Relaxed structures: Im-3m Cs(110) on P-3m1 MgBr2(0001)

6 cells of Cs(110) on 12 of MgBr2(0001), with [1-13] along [5-4-10]; the film is strained by −0.9% and −4.8% in the plane and +2.2% along its normal. The learned potential PET-MAD placed the film on the substrate, for up to three pairs of terminations. DFT then relaxed up to 6 Å on each side of the interface, with the rest of the substrate held and the rest of the film rigid, and the same atoms of each slab alone.

The interface (Br72Cs18Mg36), relaxed in r2SCAN+rVV10:
126
Lattice="-1.9118 9.9341 0 -15.2945 0 0 0 0 40.32" pbc="T T F"
Br -13.381 1.105 6.524
Br -9.557 1.105 6.524
Br -5.733 1.105 6.524
Br -1.91 1.105 6.524
Br -15.292 4.416 6.524
Br -11.469 4.416 6.524
Br -7.645 4.416 6.524
Br -3.821 4.416 6.524
Br -13.381 7.728 6.524
Br -9.557 7.728 6.524
Br -5.733 7.728 6.524
Br -1.91 7.728 6.524
Mg -11.471 0.002 8.027
Mg -7.647 0.002 8.027
Mg -3.823 0.002 8.027
Mg 0 0.002 8.027
Mg -13.383 3.314 8.027
Mg -9.559 3.314 8.027
Mg -5.735 3.314 8.027
Mg -1.912 3.314 8.027
Mg -15.294 6.625 8.027
Mg -11.471 6.625 8.027
Mg -7.647 6.625 8.027
Mg -3.823 6.625 8.027
Br -15.292 2.209 9.522
Br -11.468 2.209 9.522
Br -7.645 2.209 9.522
Br -3.821 2.209 9.522
Br -13.38 5.52 9.522
Br -9.557 5.52 9.522
Br -5.733 5.52 9.522
Br -1.909 5.52 9.522
Br -15.292 8.832 9.522
Br -11.468 8.832 9.522
Br -7.645 8.832 9.522
Br -3.821 8.832 9.522
Br -13.383 1.104 12.782
Br -9.559 1.104 12.782
Br -5.735 1.104 12.782
Br -1.912 1.104 12.782
Br -15.294 4.415 12.782
Br -11.471 4.415 12.782
Br -7.647 4.415 12.782
Br -3.824 4.415 12.782
Br -13.383 7.726 12.782
Br -9.559 7.726 12.782
Br -5.735 7.726 12.782
Br -1.912 7.726 12.782
Mg -11.471 0 14.279
Mg -7.647 0 14.279
Mg -3.824 0 14.279
Mg 0 0 14.279
Mg -13.383 3.311 14.279
Mg -9.559 3.311 14.279
Mg -5.735 3.311 14.279
Mg -1.912 3.311 14.279
Mg -15.295 6.623 14.279
Mg -11.471 6.623 14.279
Mg -7.647 6.623 14.279
Mg -3.824 6.623 14.279
Br -15.295 2.208 15.777
Br -11.471 2.208 15.777
Br -7.647 2.208 15.777
Br -3.824 2.208 15.777
Br -13.383 5.519 15.777
Br -9.559 5.519 15.777
Br -5.735 5.519 15.777
Br -1.912 5.519 15.777
Br -15.295 8.83 15.777
Br -11.471 8.83 15.777
Br -7.647 8.83 15.777
Br -3.824 8.83 15.777
Br -13.392 1.112 18.922
Br -9.546 1.112 18.926
Br -15.299 4.416 18.942
Br -11.467 4.42 18.935
Br -13.379 7.717 18.931
Br -5.724 1.105 18.962
Br -1.921 1.103 18.955
Br -7.639 4.428 18.964
Br -3.826 4.421 18.968
Br -9.546 7.717 18.957
Br -5.738 7.72 18.985
Br -1.92 7.721 18.956
Mg -15.294 0.009 20.415
Mg -11.467 0.003 20.372
Mg -13.384 3.323 20.422
Mg -9.559 3.326 20.425
Mg -1.907 3.314 20.443
Mg -15.289 6.616 20.431
Mg -11.469 6.613 20.439
Mg -9.553 9.927 20.419
Mg -5.732 3.318 20.452
Mg -7.651 6.62 20.483
Mg -3.821 6.619 20.468
Mg -5.736 9.932 20.46
Br -11.466 2.192 21.921
Br -7.658 2.196 21.949
Br -11.486 8.846 21.929
Br -15.278 8.851 21.919
Br -15.28 2.202 21.97
Br -3.822 2.21 21.993
Br -13.38 5.518 21.977
Br -9.574 5.511 22.003
Br -5.734 5.518 22.021
Br -1.894 5.524 21.994
Br -7.657 8.835 22.005
Br -3.8 8.842 21.979
Cs -1.904 3.118 25.359
Cs -10.323 8.148 25.448
Cs -5.389 8.152 25.387
Cs -12.153 3.286 25.45
Cs -6.963 3.335 25.485
Cs -15.57 8.04 25.561
Cs -15.403 0.712 29.751
Cs -10.305 0.712 29.751
Cs -5.207 0.712 29.751
Cs -13.81 5.679 29.751
Cs -8.712 5.679 29.751
Cs -3.613 5.679 29.751
Cs -12.056 3.195 34.195
Cs -6.958 3.195 34.195
Cs -1.86 3.195 34.195
Cs -15.561 8.162 34.195
Cs -10.463 8.162 34.195
Cs -5.365 8.162 34.195

The strained slab of Im-3m Cs(110) alone (Cs18), relaxed in r2SCAN+rVV10:
18
Lattice="-1.9118 9.9341 0 -15.2945 0 0 0 0 22.4" pbc="T T F"
Cs -12.047 3.204 6.753
Cs -6.949 3.204 6.753
Cs -1.85 3.204 6.753
Cs -15.552 8.171 6.753
Cs -10.454 8.171 6.753
Cs -5.355 8.171 6.753
Cs -15.392 0.72 11.203
Cs -10.294 0.72 11.203
Cs -5.196 0.72 11.203
Cs -13.799 5.687 11.203
Cs -8.701 5.687 11.203
Cs -3.603 5.687 11.203
Cs -12.045 3.202 15.647
Cs -6.947 3.202 15.647
Cs -1.849 3.202 15.647
Cs -15.55 8.169 15.647
Cs -10.452 8.169 15.647
Cs -5.354 8.169 15.647
